Relaxed surfaces of CdAgGaSe3 (I-42d)

Miller indices refer to the conventional cell with roughly a = 6.1 Å, c = 34.0 Å. A slab's termination, or an adsorbate's site, needn't be the most stable one. Unless it was free, the lattice is the bulk crystal's, which may come from another functional.

A (110) slab (12 Ag, 12 Cd, 12 Ga and 36 Se atoms), relaxed in r2SCAN:
72
Lattice="8.5581 0 0 -4.2791 17.1402 0 0 0 25.4274" pbc="T T F"
Se 6.517 1.462 6.789
Se -2.426 12.784 6.832
Se 6.703 6.914 7.185
Se 2.037 7.074 7.169
Se 2.193 1.582 7.498
Se 2.15 12.968 7.49
Cd 4.508 0.387 7.891
Ag 4.328 6.066 7.9
Ga 4.271 11.946 7.897
Cd 8.461 0.317 7.972
Ga 0.145 5.955 7.96
Ag -0.306 11.897 7.983
Ag 6.427 2.523 9.168
Ag -2.206 13.901 9.188
Cd 6.432 8.483 9.265
Cd 2.174 8.511 9.376
Se 4.315 10.084 9.368
Ga 2.203 2.868 9.517
Se 0.096 4.13 9.469
Se 0.008 15.516 9.535
Ga 2.037 14.201 9.558
Se 4.273 4.132 9.678
Se 4.136 15.448 9.657
Se -0.008 10.013 9.767
Se 2.109 1.48 11.512
Se 6.237 7.013 11.513
Ag -0.044 5.677 11.648
Se 2.31 6.928 11.556
Se 2.017 12.802 11.57
Se 6.439 1.494 11.696
Ga 4.31 5.552 11.658
Ga -0.003 11.439 11.732
Ag 4.305 11.444 11.678
Se -1.997 12.845 11.694
Cd -0.015 17.068 11.733
Cd 4.277 17.049 11.773
Ag 2.166 2.874 13.75
Ga 6.415 2.868 13.695
Se 4.422 4.275 13.733
Cd 2.137 8.479 13.654
Cd 6.403 8.498 13.695
Se 0.021 10.064 13.732
Ga -2.108 14.122 13.77
Ag 2.096 14.247 13.78
Se -0.122 4.232 13.857
Se 4.249 10.05 13.915
Se 4.45 15.498 13.871
Se -0.181 15.583 13.914
Se 6.411 1.443 15.66
Se -2.146 12.702 15.749
Se 1.997 6.878 15.77
Ga -0.102 5.63 15.869
Se 6.427 6.946 15.892
Ga 4.343 11.439 15.91
Se 2.236 12.7 15.959
Se 2.175 1.514 16.06
Cd -4.244 17.081 16.051
Ag 4.213 5.331 16.239
Cd 0.014 17.053 16.162
Ag 0.008 11.093 16.26
Ag 6.113 3.327 17.444
Ga 2.131 3.376 17.53
Cd 2.043 8.887 17.456
Cd -1.911 8.957 17.536
Ga 2.284 14.525 17.468
Ag -2.09 14.636 17.528
Se 0.01 4.398 17.937
Se 4.333 10.153 17.93
Se 0.284 15.484 18.242
Se 4.176 15.644 18.259
Se 3.992 4.214 18.596
Se 0.099 10.032 18.638

A (105) slab (12 Ag, 12 Cd, 12 Ga and 36 Se atoms), relaxed in r2SCAN with the first 24 atoms held:
72
Lattice="6.0515 0 0 -3.0258 22.8619 0 0 0 27.6456" pbc="T T F"
Ag 3.026 6.7 11.737
Se 4.683 4.632 11.929
Ag 3.026 2.564 12.122
Se 4.641 0.495 12.487
Cd 0 21.278 12.496
Se 1.382 19.045 12.681
Ga 0 17.062 12.811
Se 1.513 15.157 12.955
Ag 0 12.994 13.256
Cd 0 8.846 13.631
Se 1.643 10.943 13.601
Se 1.41 6.595 13.836
Ga 0 4.63 13.945
Se 1.368 2.63 14.198
Ga 0 0.63 14.451
Se -1.616 21.527 14.56
Se -1.382 17.179 14.795
Cd 3.026 19.276 14.765
Ag 3.026 15.128 15.14
Se -1.513 12.964 15.44
Ga 3.026 11.06 15.585
Se 4.408 9.076 15.715
Se 4.641 4.765 15.909
Cd 3.026 6.844 15.899
Se -1.049 8.516 7.192
Se 4.778 4.447 7.847
Ag 3.06 9.74 8.038
Se 1.43 19.155 8.004
Se 4.515 0.132 8.08
Ag 3.422 6.691 8.164
Cd 3.421 2.435 8.609
Ga 0.397 21.032 8.809
Se 1.924 14.951 8.888
Se 1.191 10.698 9.343
Ag 0.504 17.12 9.256
Ga -0.119 8.596 9.355
Se 1.346 6.654 9.694
Cd 0.3 13.209 9.765
Ga -0.048 4.665 9.857
Se 1.346 2.654 10.089
Cd 0.036 0.375 10.229
Ag 2.657 19.002 10.311
Se -1.458 21.052 10.28
Se -1.53 17.043 10.911
Ga 3.019 15.13 11.002
Cd 2.951 10.748 11.308
Se 4.293 13.066 11.282
Se 4.627 8.758 11.405
Ag 3.019 2.673 16.314
Se 4.723 0.627 16.463
Ag -0.171 21.655 16.767
Se 1.535 19.481 16.951
Se 1.3 15.065 17.121
Cd -0.012 17.332 17.081
Ga -0.02 13.005 17.406
Se 1.502 11.111 17.504
Se 1.556 7.06 18.11
Ag -0.342 9.147 18.075
Cd 0.047 4.855 18.172
Se 1.342 2.582 18.355
Ga 3.387 19.56 18.392
Ga -0.069 0.57 18.587
Cd 3.42 15.182 18.59
Se -1.561 21.525 18.979
Ag 3.561 11.041 19.16
Se -1.627 17.594 19.186
Se -1.159 13.276 19.478
Ga 3.416 7.075 19.573
Cd 3.472 2.754 19.828
Se 4.499 5.106 20.303
Se 4.566 0.561 20.424
Se 4.453 8.962 20.364

A (106) slab (20 Ag, 20 Cd, 20 Ga and 60 Se atoms), relaxed in r2SCAN with the first 24 atoms held:
120
Lattice="6.0515 0 0 0 49.9348 0 0 0 23.0677" pbc="T T F"
Se 1.513 4.913 11.435
Se 1.616 21.463 11.354
Se 1.643 33.926 11.373
Ag 0 2.731 11.538
Ga 0 6.822 11.464
Se 1.382 8.81 11.514
Cd 0 11.05 11.534
Ag 0 15.214 11.538
Se 1.657 17.292 11.534
Ag 0 19.369 11.53
Cd 0 23.533 11.534
Ag 0 31.853 11.53
Cd 0 36.017 11.534
Se 1.41 38.278 11.534
Se 1.368 42.259 11.534
Ga 0 44.274 11.464
Se 1.41 46.241 11.533
Cd 0 48.501 11.534
Se 1.382 25.774 11.553
Ga 0 27.761 11.604
Se 1.513 29.67 11.633
Ga 0 40.245 11.604
Se 1.643 0.657 11.694
Se 1.616 13.121 11.713
Se 1.452 9.299 6.861
Se 1.806 25.886 7.016
Se 1.68 38.461 7
Se 1.557 42.762 7.018
Se 1.313 46.634 7.04
Se 1.331 30.189 7.125
Se 1.34 0.623 7.278
Se 1.479 13.109 7.285
Se 1.8 21.606 7.281
Se 1.915 4.937 7.372
Se 1.77 17.417 7.44
Se 1.626 34.022 7.488
Ga 0.389 11.097 7.835
Ag 0.553 7.15 7.875
Ag 0.534 23.797 7.871
Cd 0.441 27.793 7.9
Ag 0.499 36.378 7.884
Cd 0.474 40.513 7.91
Ga 0.269 48.595 7.904
Cd 0.39 15.365 8.043
Ag 0.432 19.587 8.008
Ga 0.479 44.582 7.957
Cd 0.363 3.079 8.112
Ga 0.387 32.062 8.062
Ag 2.664 8.961 9.166
Ag 2.816 29.762 9.246
Cd 2.918 38.201 9.25
Se 4.589 10.98 9.295
Ga 2.974 21.486 9.288
Cd 2.956 25.585 9.323
Ag 2.846 42.319 9.283
Ag 2.776 46.304 9.27
Se 4.495 48.444 9.349
Cd 2.972 0.725 9.397
Se 4.481 23.44 9.427
Se 4.458 32.006 9.373
Ga 3.104 34.035 9.387
Se 4.438 36.039 9.429
Se 4.696 44.395 9.437
Ga 3.015 5.072 9.489
Se 4.552 6.918 9.511
Cd 3.038 13.165 9.476
Se 4.36 15.446 9.521
Ga 2.979 17.486 9.478
Se 4.372 19.47 9.47
Se 4.317 2.936 9.572
Se 4.599 27.835 9.663
Se 4.585 40.314 9.672
Se 4.599 6.748 13.405
Se 4.585 44.204 13.395
Se 4.36 19.137 13.547
Se 4.317 31.647 13.495
Se 4.481 11.144 13.64
Se 4.372 15.113 13.597
Ga 2.979 17.097 13.59
Cd 3.038 21.418 13.591
Se 4.552 27.665 13.557
Ga 3.015 29.512 13.578
Se 4.696 40.123 13.631
Se 4.438 48.479 13.639
Ga 3.104 0.548 13.681
Se 4.458 2.577 13.695
Cd 2.956 8.998 13.745
Cd 2.972 33.858 13.671
Se 4.495 36.074 13.719
Ag 2.816 4.821 13.822
Ga 2.974 13.097 13.78
Se 4.589 23.604 13.772
Ag 2.776 38.214 13.797
Ag 2.846 42.199 13.785
Cd 2.918 46.317 13.818
Ag 2.664 25.622 13.901
Ga 0.387 2.521 15.005
Cd 0.39 19.218 15.024
Cd 0.363 31.504 14.956
Ag 0.432 14.996 15.059
Ga 0.479 39.936 15.111
Cd 0.441 6.79 15.168
Ag 0.534 10.787 15.197
Ga 0.389 23.486 15.233
Ag 0.553 27.434 15.193
Ga 0.269 35.923 15.164
Cd 0.474 44.005 15.157
Ag 0.499 48.14 15.183
Se 1.626 0.561 15.58
Se 1.77 17.166 15.628
Se 1.915 29.646 15.696
Se 1.8 12.977 15.787
Se 1.479 21.474 15.783
Se 1.34 33.96 15.79
Se 1.331 4.394 15.943
Se 1.313 37.884 16.028
Se 1.557 41.756 16.05
Se 1.806 8.697 16.052
Se 1.68 46.057 16.068
Se 1.452 25.284 16.207

A (001) slab (4 Ag, 4 Cd, 4 Ga and 12 Se atoms), relaxed in r2SCAN with the first 14 atoms held:
24
Lattice="6.0515 0 0 0 6.0515 0 0 0 31.5402" pbc="T T F"
Se 4.539 1.657 11.485
Se 1.513 4.394 11.485
Ga 0 3.026 12.817
Ag 3.026 0 12.908
Se 1.382 1.616 14.218
Se 4.669 4.436 14.218
Cd 0 0 15.77
Cd 3.026 3.026 15.77
Se 4.436 1.382 17.322
Se 1.616 4.669 17.322
Ag 0 3.026 18.632
Ga 3.026 0 18.723
Se 1.657 1.513 20.055
Se 4.394 4.539 20.055
Se 1.916 1.452 8.67
Cd 0 3.026 8.703
Se 4.136 4.6 8.67
Ag 0 0 9.905
Ga 3.026 3.026 10.14
Ga 3.026 3.026 21.391
Ag 0 0 21.606
Se 4.171 1.482 22.886
Se 1.881 4.57 22.886
Cd 0 3.026 23.039
